Relaxed crystal structures

La2Ti2O7 (Cmc21), relaxed in r2SCAN+rVV10:
{"group": "Cmc2_1", "cell": {"a": 3.909, "b": 25.448, "c": 5.546}, "sites": [["La", "4a", 0, 0.053, 0], ["La", "4a", 0, 0.2016, 0.4169], ["Ti", "4a", 0, 0.3366, 0.4561], ["Ti", "4a", 0, 0.4396, 0.9947], ["O", "4a", 0, 0.0498, 0.5194], ["O", "4a", 0, 0.1539, 0.9943], ["O", "4a", 0, 0.2803, 0.6725], ["O", "4a", 0, 0.2969, 0.1901], ["O", "4a", 0, 0.3831, 0.8031], ["O", "4a", 0, 0.4076, 0.3122], ["O", "4a", 0, 0.4894, 0.73]]}

La2Hf2O7 (Fd-3m), relaxed in PBE0:
{"group": "Fd-3m", "origin": 2, "cell": {"a": 10.765}, "sites": [["La", "16c", 0, 0, 0], ["Hf", "16d", 0.5, 0.5, 0.5], ["O", "8a", 0.125, 0.125, 0.125], ["O", "48f", 0.4197, 0.125, 0.125]]}

La2Sn2O7 (Fd-3m), relaxed in r2SCAN+rVV10:
{"group": "Fd-3m", "origin": 2, "cell": {"a": 10.7}, "sites": [["La", "16c", 0, 0, 0], ["Sn", "16d", 0.5, 0.5, 0.5], ["O", "8a", 0.125, 0.125, 0.125], ["O", "48f", 0.42, 0.125, 0.125]]}

La3YO6 (Ia-3), relaxed in r2SCAN+rVV10:
{"group": "Ia-3", "cell": {"a": 11.159}, "sites": [["Y", "8b", 0.25, 0.25, 0.25], ["La", "24d", 0.9687, 0, 0.25], ["O", "48e", 0.3845, 0.1547, 0.3764]]}
